Relaxed surfaces of Sm3Ni6Sb5 (Pmmn)

Miller indices refer to the conventional cell with roughly a = 4.3 Å, b = 12.8 Å, c = 9.9 Å. A slab's termination, or an adsorbate's site, needn't be the most stable one. Unless it was free, the lattice is the bulk crystal's, which may come from another functional.

A (011) slab (12 Ni, 10 Sb and 6 Sm atoms), relaxed in r2SCAN with the first 10 atoms held:
28
Lattice="4.2442 0 0 0 16.1045 0 0 0 21.9572" pbc="T T F"
Sb 3.183 14.153 9.963
Ni 1.061 5.853 10.316
Sb 1.061 3.346 10.57
Ni 3.183 11.643 10.68
Sm 1.061 8.975 10.901
Sm 3.183 1.044 11.056
Ni 1.061 14.481 11.277
Sb 3.183 6.673 11.387
Ni 3.183 4.167 11.641
Sb 1.061 11.971 11.995
Sb 3.183 0.772 7.837
Sb 1.061 6.419 7.824
Ni 1.061 8.84 8.264
Sm 3.183 4.166 8.445
Sb 3.183 10.04 8.519
Ni 1.061 1.792 8.706
Sm 1.061 12.247 8.754
Ni 3.183 7.416 8.915
Ni 1.061 15.508 9.052
Ni 3.183 10.617 12.905
Ni 1.061 2.604 13.043
Sm 3.183 13.877 13.203
Ni 3.183 8.227 13.251
Sb 1.061 16.084 13.438
Sm 1.061 5.853 13.513
Ni 3.183 1.18 13.693
Sb 3.183 3.601 14.133
Sb 1.061 9.248 14.121

A (011) slab (12 Ni, 10 Sb and 6 Sm atoms), relaxed in r2SCAN with the first 14 atoms held:
28
Lattice="4.2442 0 0 0 16.1045 0 0 0 21.9572" pbc="T T F"
Sb 3.183 0.772 6.587
Sb 1.061 6.419 6.574
Ni 1.061 8.84 7.014
Sm 3.183 4.166 7.195
Sb 3.183 10.04 7.269
Ni 1.061 1.792 7.456
Sm 1.061 12.247 7.504
Ni 3.183 7.416 7.665
Ni 1.061 15.508 7.802
Sb 3.183 14.153 8.713
Ni 1.061 5.853 9.066
Sb 1.061 3.346 9.32
Ni 3.183 11.643 9.43
Sm 1.061 8.975 9.651
Sm 3.183 0.978 9.813
Sb 3.183 6.557 10.08
Ni 1.061 14.543 10.137
Ni 3.183 4.028 10.514
Sb 1.061 11.894 10.888
Ni 3.183 10.54 11.661
Ni 1.061 2.637 11.812
Ni 3.183 8.145 11.94
Sm 3.183 13.894 11.974
Sb 1.061 0.003 12.262
Sm 1.061 5.837 12.256
Ni 3.183 1.218 12.445
Sb 1.061 9.165 12.865
Sb 3.183 3.608 12.996

A (011) slab with Cl added as an adsorbate (1 Cl, 24 Ni, 20 Sb and 12 Sm atoms), relaxed in r2SCAN with the first 28 atoms held:
57
Lattice="8.4884 0 0 0 16.1045 0 0 0 21.9572" pbc="T T F"
Sb 3.183 0.772 6.587
Sb 7.427 0.772 6.587
Sb 1.061 6.419 6.574
Sb 5.305 6.419 6.574
Ni 1.061 8.84 7.014
Ni 5.305 8.84 7.014
Sm 3.183 4.166 7.195
Sm 7.427 4.166 7.195
Sb 3.183 10.04 7.269
Sb 7.427 10.04 7.269
Ni 1.061 1.792 7.456
Ni 5.305 1.792 7.456
Sm 1.061 12.247 7.504
Sm 5.305 12.247 7.504
Ni 3.183 7.416 7.665
Ni 7.427 7.416 7.665
Ni 1.061 15.508 7.802
Ni 5.305 15.508 7.802
Sb 3.183 14.153 8.713
Sb 7.427 14.153 8.713
Ni 1.061 5.853 9.066
Ni 5.305 5.853 9.066
Sb 1.061 3.346 9.32
Sb 5.305 3.346 9.32
Ni 3.183 11.643 9.43
Ni 7.427 11.643 9.43
Sm 1.061 8.975 9.651
Sm 5.305 8.975 9.651
Sm 3.183 0.977 9.804
Sm 7.427 0.968 9.799
Sb 7.427 6.52 10.105
Sb 3.183 6.603 10.093
Ni 1.055 14.54 10.137
Ni 5.311 14.54 10.137
Ni 7.427 3.977 10.534
Ni 3.183 4.076 10.543
Sb 1.072 11.896 10.881
Sb 5.295 11.896 10.881
Ni 3.183 10.49 11.615
Ni 7.427 10.591 11.617
Ni 1.04 2.594 11.797
Ni 5.326 2.594 11.797
Ni 7.427 8.141 11.93
Sm 3.183 13.875 11.978
Sm 7.427 13.862 11.975
Ni 3.183 8.148 12.092
Sm 1.097 5.842 12.322
Sm 5.27 5.842 12.322
Sb 1.038 16.069 12.27
Sb 5.328 16.069 12.27
Ni 3.183 1.089 12.404
Ni 7.427 1.217 12.441
Sb 0.95 9.316 12.856
Sb 5.417 9.316 12.856
Sb 3.183 3.436 12.967
Sb 7.427 3.602 13.019
Cl 3.183 6.805 13.976

A (011) slab with Cl added as an adsorbate (1 Cl, 24 Ni, 20 Sb and 12 Sm atoms), relaxed in r2SCAN with the first 28 atoms held:
57
Lattice="8.4884 0 0 0 16.1045 0 0 0 21.9572" pbc="T T F"
Sb 3.183 0.772 6.587
Sb 7.427 0.772 6.587
Sb 1.061 6.419 6.574
Sb 5.305 6.419 6.574
Ni 1.061 8.84 7.014
Ni 5.305 8.84 7.014
Sm 3.183 4.166 7.195
Sm 7.427 4.166 7.195
Sb 3.183 10.04 7.269
Sb 7.427 10.04 7.269
Ni 1.061 1.792 7.456
Ni 5.305 1.792 7.456
Sm 1.061 12.247 7.504
Sm 5.305 12.247 7.504
Ni 3.183 7.416 7.665
Ni 7.427 7.416 7.665
Ni 1.061 15.508 7.802
Ni 5.305 15.508 7.802
Sb 3.183 14.153 8.713
Sb 7.427 14.153 8.713
Ni 1.061 5.853 9.066
Ni 5.305 5.853 9.066
Sb 1.061 3.346 9.32
Sb 5.305 3.346 9.32
Ni 3.183 11.643 9.43
Ni 7.427 11.643 9.43
Sm 1.061 8.975 9.651
Sm 5.305 8.975 9.651
Sm 3.234 0.984 9.82
Sm 7.377 0.984 9.82
Sb 3.181 6.567 10.086
Sb 7.429 6.567 10.086
Ni 1.061 14.47 10.143
Ni 5.305 14.505 10.12
Ni 3.188 4.044 10.496
Ni 7.423 4.044 10.496
Sb 1.061 11.886 10.771
Sb 5.305 11.957 10.904
Ni 3.193 10.548 11.646
Ni 7.417 10.548 11.646
Ni 5.305 2.577 11.812
Ni 1.061 2.678 11.799
Ni 3.184 8.156 11.942
Ni 7.426 8.156 11.942
Sb 1.061 0.126 12.005
Sm 5.305 5.812 12.242
Sm 3.034 13.794 12.221
Sm 7.576 13.794 12.221
Sm 1.061 5.814 12.251
Sb 5.305 15.981 12.256
Ni 3.225 1.17 12.494
Ni 7.386 1.17 12.494
Sb 1.061 9.155 12.853
Sb 5.305 9.177 12.853
Sb 3.191 3.579 12.976
Sb 7.419 3.579 12.976
Cl 1.061 13.301 14.145

A (011) slab with Cl added as an adsorbate (1 Cl, 24 Ni, 20 Sb and 12 Sm atoms), relaxed in r2SCAN with the first 28 atoms held:
57
Lattice="8.4884 0 0 0 16.1045 0 0 0 21.9572" pbc="T T F"
Sb 3.183 0.772 6.587
Sb 7.427 0.772 6.587
Sb 1.061 6.419 6.574
Sb 5.305 6.419 6.574
Ni 1.061 8.84 7.014
Ni 5.305 8.84 7.014
Sm 3.183 4.166 7.195
Sm 7.427 4.166 7.195
Sb 3.183 10.04 7.269
Sb 7.427 10.04 7.269
Ni 1.061 1.792 7.456
Ni 5.305 1.792 7.456
Sm 1.061 12.247 7.504
Sm 5.305 12.247 7.504
Ni 3.183 7.416 7.665
Ni 7.427 7.416 7.665
Ni 1.061 15.508 7.802
Ni 5.305 15.508 7.802
Sb 3.183 14.153 8.713
Sb 7.427 14.153 8.713
Ni 1.061 5.853 9.066
Ni 5.305 5.853 9.066
Sb 1.061 3.346 9.32
Sb 5.305 3.346 9.32
Ni 3.183 11.643 9.43
Ni 7.427 11.643 9.43
Sm 1.061 8.975 9.651
Sm 5.305 8.975 9.651
Sm 3.183 0.969 9.818
Sm 7.427 0.981 9.818
Sb 3.183 6.554 10.083
Sb 7.427 6.554 10.08
Ni 1.043 14.533 10.131
Ni 5.323 14.533 10.131
Ni 3.183 4.024 10.515
Ni 7.427 4.029 10.514
Sb 1.066 11.921 10.853
Sb 5.3 11.921 10.853
Ni 3.183 10.543 11.665
Ni 7.427 10.559 11.652
Ni 1.06 2.646 11.817
Ni 5.306 2.646 11.817
Ni 3.183 8.15 11.932
Ni 7.427 8.161 11.92
Sm 7.427 13.889 12.012
Sb 1.065 0.015 12.207
Sb 5.301 0.015 12.207
Sm 3.183 13.822 12.236
Sm 1.06 5.836 12.255
Sm 5.306 5.836 12.255
Ni 3.183 1.235 12.454
Ni 7.427 1.217 12.463
Sb 1.056 9.166 12.852
Sb 5.31 9.166 12.852
Sb 3.183 3.62 12.998
Sb 7.427 3.608 12.996
Cl 3.183 12.599 14.465

A (011) slab with OH added as an adsorbate (1 H, 24 Ni, 1 O, 20 Sb and 12 Sm atoms), relaxed in r2SCAN with the first 28 atoms held:
58
Lattice="8.4884 0 0 0 16.1045 0 0 0 21.9572" pbc="T T F"
Sb 3.183 0.772 6.587
Sb 7.427 0.772 6.587
Sb 1.061 6.419 6.574
Sb 5.305 6.419 6.574
Ni 1.061 8.84 7.014
Ni 5.305 8.84 7.014
Sm 3.183 4.166 7.195
Sm 7.427 4.166 7.195
Sb 3.183 10.04 7.269
Sb 7.427 10.04 7.269
Ni 1.061 1.792 7.456
Ni 5.305 1.792 7.456
Sm 1.061 12.247 7.504
Sm 5.305 12.247 7.504
Ni 3.183 7.416 7.665
Ni 7.427 7.416 7.665
Ni 1.061 15.508 7.802
Ni 5.305 15.508 7.802
Sb 3.183 14.153 8.713
Sb 7.427 14.153 8.713
Ni 1.061 5.853 9.066
Ni 5.305 5.853 9.066
Sb 1.061 3.346 9.32
Sb 5.305 3.346 9.32
Ni 3.183 11.643 9.43
Ni 7.427 11.643 9.43
Sm 1.061 8.975 9.651
Sm 5.305 8.975 9.651
Sm 3.183 0.98 9.804
Sm 7.427 0.967 9.798
Sb 3.183 6.596 10.047
Sb 7.427 6.518 10.122
Ni 1.053 14.548 10.137
Ni 5.314 14.548 10.137
Ni 7.427 3.979 10.526
Ni 3.183 4.08 10.562
Sb 1.071 11.897 10.888
Sb 5.296 11.897 10.889
Ni 3.183 10.477 11.605
Ni 7.427 10.583 11.64
Ni 1.047 2.616 11.805
Ni 5.319 2.616 11.805
Ni 3.184 8.143 12.042
Ni 7.429 8.134 11.953
Sm 3.183 13.889 11.97
Sm 7.427 13.871 11.974
Sm 1.169 5.896 12.346
Sm 5.197 5.895 12.346
Sb 1.033 16.085 12.272
Sb 5.333 16.085 12.272
Ni 3.183 1.103 12.405
Ni 7.427 1.256 12.437
Sb 0.97 9.293 12.866
Sb 5.398 9.291 12.866
Sb 3.183 3.443 12.996
Sb 7.427 3.651 13.01
O 3.183 6.681 13.437
H 3.182 7.077 14.315

A (011) slab with OH added as an adsorbate (1 H, 24 Ni, 1 O, 20 Sb and 12 Sm atoms), relaxed in r2SCAN with the first 28 atoms held:
58
Lattice="8.4884 0 0 0 16.1045 0 0 0 21.9572" pbc="T T F"
Sb 3.183 0.772 6.587
Sb 7.427 0.772 6.587
Sb 1.061 6.419 6.574
Sb 5.305 6.419 6.574
Ni 1.061 8.84 7.014
Ni 5.305 8.84 7.014
Sm 3.183 4.166 7.195
Sm 7.427 4.166 7.195
Sb 3.183 10.04 7.269
Sb 7.427 10.04 7.269
Ni 1.061 1.792 7.456
Ni 5.305 1.792 7.456
Sm 1.061 12.247 7.504
Sm 5.305 12.247 7.504
Ni 3.183 7.416 7.665
Ni 7.427 7.416 7.665
Ni 1.061 15.508 7.802
Ni 5.305 15.508 7.802
Sb 3.183 14.153 8.713
Sb 7.427 14.153 8.713
Ni 1.061 5.853 9.066
Ni 5.305 5.853 9.066
Sb 1.061 3.346 9.32
Sb 5.305 3.346 9.32
Ni 3.183 11.643 9.43
Ni 7.427 11.643 9.43
Sm 1.061 8.975 9.651
Sm 5.305 8.975 9.651
Sm 3.23 0.974 9.83
Sm 7.381 0.974 9.83
Sb 3.182 6.572 10.085
Sb 7.428 6.572 10.085
Ni 1.061 14.492 10.146
Ni 5.305 14.497 10.114
Ni 3.19 4.048 10.495
Ni 7.421 4.048 10.495
Sb 1.061 11.896 10.728
Sb 5.305 11.985 10.926
Ni 3.18 10.592 11.672
Ni 7.431 10.592 11.672
Ni 5.305 2.58 11.815
Ni 1.061 2.69 11.806
Ni 3.183 8.183 11.929
Ni 7.427 8.183 11.929
Sb 1.061 0.147 12.052
Sm 5.305 5.822 12.237
Sm 1.061 5.84 12.251
Sm 2.929 13.783 12.314
Sm 7.682 13.783 12.314
Sb 5.305 15.946 12.254
Ni 3.248 1.177 12.499
Ni 7.363 1.177 12.499
Sb 1.061 9.209 12.858
Sb 5.305 9.205 12.851
Sb 3.186 3.591 12.973
Sb 7.424 3.591 12.973
O 1.061 13.311 13.678
H 1.061 12.398 13.998

A (011) slab (24 Ni, 20 Sb and 12 Sm atoms), relaxed in HSE06+D4 with the first 28 atoms held:
56
Lattice="8.4884 0 0 0 16.1045 0 0 0 21.9572" pbc="T T F"
Sb 3.183 0.772 6.587
Sb 7.427 0.772 6.587
Sb 1.061 6.419 6.574
Sb 5.305 6.419 6.574
Ni 1.061 8.84 7.014
Ni 5.305 8.84 7.014
Sm 3.183 4.166 7.195
Sm 7.427 4.166 7.195
Sb 3.183 10.04 7.269
Sb 7.427 10.04 7.269
Ni 1.061 1.792 7.456
Ni 5.305 1.792 7.456
Sm 1.061 12.247 7.504
Sm 5.305 12.247 7.504
Ni 3.183 7.416 7.665
Ni 7.427 7.416 7.665
Ni 1.061 15.508 7.802
Ni 5.305 15.508 7.802
Sb 3.183 14.153 8.713
Sb 7.427 14.153 8.713
Ni 1.061 5.853 9.066
Ni 5.305 5.853 9.066
Sb 1.061 3.346 9.32
Sb 5.305 3.346 9.32
Ni 3.183 11.643 9.43
Ni 7.427 11.643 9.43
Sm 1.061 8.975 9.651
Sm 5.305 8.975 9.651
Sm 3.183 0.995 9.802
Sm 7.427 0.995 9.802
Sb 3.183 6.534 10.065
Sb 7.427 6.534 10.065
Ni 1.061 14.436 10.138
Ni 5.305 14.436 10.138
Ni 3.183 4.024 10.437
Ni 7.427 4.024 10.437
Sb 1.061 11.876 10.869
Sb 5.305 11.876 10.869
Ni 3.183 10.601 11.736
Ni 7.427 10.601 11.736
Ni 1.061 2.606 11.784
Ni 5.305 2.606 11.784
Ni 3.183 8.138 11.892
Ni 7.427 8.138 11.892
Sm 3.183 13.874 11.967
Sm 7.427 13.874 11.967
Sb 1.061 16.092 12.147
Sb 5.305 16.092 12.147
Sm 1.061 5.825 12.208
Sm 5.305 5.825 12.208
Ni 3.183 1.185 12.446
Ni 7.427 1.185 12.446
Sb 1.061 9.225 12.798
Sb 5.305 9.225 12.798
Sb 3.183 3.597 12.881
Sb 7.427 3.597 12.881

A (011) slab with Cl added as an adsorbate (1 Cl, 24 Ni, 20 Sb and 12 Sm atoms), relaxed in HSE06+D4 with the first 28 atoms held:
57
Lattice="8.4884 0 0 0 16.1045 0 0 0 21.9572" pbc="T T F"
Sb 3.183 0.772 6.587
Sb 7.427 0.772 6.587
Sb 1.061 6.419 6.574
Sb 5.305 6.419 6.574
Ni 1.061 8.84 7.014
Ni 5.305 8.84 7.014
Sm 3.183 4.166 7.195
Sm 7.427 4.166 7.195
Sb 3.183 10.04 7.269
Sb 7.427 10.04 7.269
Ni 1.061 1.792 7.456
Ni 5.305 1.792 7.456
Sm 1.061 12.247 7.504
Sm 5.305 12.247 7.504
Ni 3.183 7.416 7.665
Ni 7.427 7.416 7.665
Ni 1.061 15.508 7.802
Ni 5.305 15.508 7.802
Sb 3.183 14.153 8.713
Sb 7.427 14.153 8.713
Ni 1.061 5.853 9.066
Ni 5.305 5.853 9.066
Sb 1.061 3.346 9.32
Sb 5.305 3.346 9.32
Ni 3.183 11.643 9.43
Ni 7.427 11.643 9.43
Sm 1.061 8.975 9.651
Sm 5.305 8.975 9.651
Sm 3.183 0.989 9.799
Sm 7.427 0.98 9.793
Sb 3.183 6.586 10.049
Sb 7.427 6.507 10.092
Ni 1.058 14.411 10.122
Ni 5.308 14.411 10.122
Ni 7.427 3.986 10.447
Ni 3.183 4.076 10.47
Sb 1.07 11.862 10.868
Sb 5.297 11.862 10.868
Ni 3.183 10.505 11.662
Ni 7.427 10.619 11.665
Ni 1.043 2.542 11.758
Ni 5.323 2.542 11.758
Ni 7.427 8.126 11.898
Ni 3.183 8.079 12.042
Sm 3.183 13.831 11.975
Sm 7.427 13.826 11.969
Sb 1.041 16.039 12.146
Sb 5.325 16.039 12.146
Sm 1.109 5.812 12.266
Sm 5.257 5.812 12.266
Ni 3.183 1.035 12.419
Ni 7.427 1.153 12.453
Sb 0.967 9.309 12.803
Sb 5.4 9.309 12.803
Sb 3.183 3.407 12.855
Sb 7.427 3.569 12.891
Cl 3.183 6.761 13.906

A (011) slab with Cl added as an adsorbate (1 Cl, 24 Ni, 20 Sb and 12 Sm atoms), relaxed in HSE06+D4 with the first 28 atoms held:
57
Lattice="8.4884 0 0 0 16.1045 0 0 0 21.9572" pbc="T T F"
Sb 3.183 0.772 6.587
Sb 7.427 0.772 6.587
Sb 1.061 6.419 6.574
Sb 5.305 6.419 6.574
Ni 1.061 8.84 7.014
Ni 5.305 8.84 7.014
Sm 3.183 4.166 7.195
Sm 7.427 4.166 7.195
Sb 3.183 10.04 7.269
Sb 7.427 10.04 7.269
Ni 1.061 1.792 7.456
Ni 5.305 1.792 7.456
Sm 1.061 12.247 7.504
Sm 5.305 12.247 7.504
Ni 3.183 7.416 7.665
Ni 7.427 7.416 7.665
Ni 1.061 15.508 7.802
Ni 5.305 15.508 7.802
Sb 3.183 14.153 8.713
Sb 7.427 14.153 8.713
Ni 1.061 5.853 9.066
Ni 5.305 5.853 9.066
Sb 1.061 3.346 9.32
Sb 5.305 3.346 9.32
Ni 3.183 11.643 9.43
Ni 7.427 11.643 9.43
Sm 1.061 8.975 9.651
Sm 5.305 8.975 9.651
Sm 3.26 0.997 9.805
Sm 7.35 0.997 9.805
Sb 3.18 6.539 10.071
Sb 7.43 6.539 10.071
Ni 1.061 14.375 10.11
Ni 5.305 14.433 10.137
Ni 3.182 4.035 10.429
Ni 7.429 4.035 10.429
Sb 1.061 11.86 10.764
Sb 5.305 11.922 10.878
Ni 3.188 10.585 11.704
Ni 7.423 10.585 11.704
Ni 5.305 2.55 11.783
Ni 1.061 2.644 11.765
Sb 1.061 0.101 11.858
Ni 3.185 8.137 11.903
Ni 7.425 8.137 11.903
Sm 1.061 5.773 12.211
Sm 5.305 5.798 12.198
Sm 3.051 13.8 12.166
Sm 7.559 13.8 12.166
Sb 5.305 15.999 12.187
Ni 3.19 1.138 12.477
Ni 7.42 1.138 12.477
Sb 1.061 9.184 12.791
Sb 5.305 9.219 12.792
Sb 3.215 3.562 12.867
Sb 7.396 3.562 12.867
Cl 1.061 13.378 14.071

A (011) slab with OH added as an adsorbate (1 H, 24 Ni, 1 O, 20 Sb and 12 Sm atoms), relaxed in HSE06+D4 with the first 28 atoms held:
58
Lattice="8.4884 0 0 0 16.1045 0 0 0 21.9572" pbc="T T F"
Sb 3.183 0.772 6.587
Sb 7.427 0.772 6.587
Sb 1.061 6.419 6.574
Sb 5.305 6.419 6.574
Ni 1.061 8.84 7.014
Ni 5.305 8.84 7.014
Sm 3.183 4.166 7.195
Sm 7.427 4.166 7.195
Sb 3.183 10.04 7.269
Sb 7.427 10.04 7.269
Ni 1.061 1.792 7.456
Ni 5.305 1.792 7.456
Sm 1.061 12.247 7.504
Sm 5.305 12.247 7.504
Ni 3.183 7.416 7.665
Ni 7.427 7.416 7.665
Ni 1.061 15.508 7.802
Ni 5.305 15.508 7.802
Sb 3.183 14.153 8.713
Sb 7.427 14.153 8.713
Ni 1.061 5.853 9.066
Ni 5.305 5.853 9.066
Sb 1.061 3.346 9.32
Sb 5.305 3.346 9.32
Ni 3.183 11.643 9.43
Ni 7.427 11.643 9.43
Sm 1.061 8.975 9.651
Sm 5.305 8.975 9.651
Sm 3.183 0.992 9.803
Sm 7.427 0.978 9.794
Sb 3.183 6.582 10.002
Sb 7.427 6.503 10.115
Ni 1.056 14.418 10.129
Ni 5.31 14.418 10.129
Ni 7.427 3.994 10.428
Ni 3.183 4.089 10.48
Sb 1.071 11.865 10.87
Sb 5.296 11.865 10.871
Ni 3.183 10.502 11.653
Ni 7.427 10.623 11.69
Ni 1.049 2.56 11.764
Ni 5.318 2.56 11.764
Ni 7.427 8.126 11.92
Ni 3.183 8.091 11.992
Sm 3.183 13.846 11.97
Sm 7.427 13.834 11.969
Sb 1.036 16.05 12.15
Sb 5.33 16.05 12.15
Sm 1.185 5.866 12.294
Sm 5.181 5.866 12.294
Ni 3.183 1.039 12.417
Ni 7.427 1.186 12.443
Sb 0.98 9.308 12.807
Sb 5.386 9.308 12.807
Sb 3.183 3.404 12.872
Sb 7.427 3.611 12.873
O 3.183 6.65 13.381
H 3.183 7.065 14.247
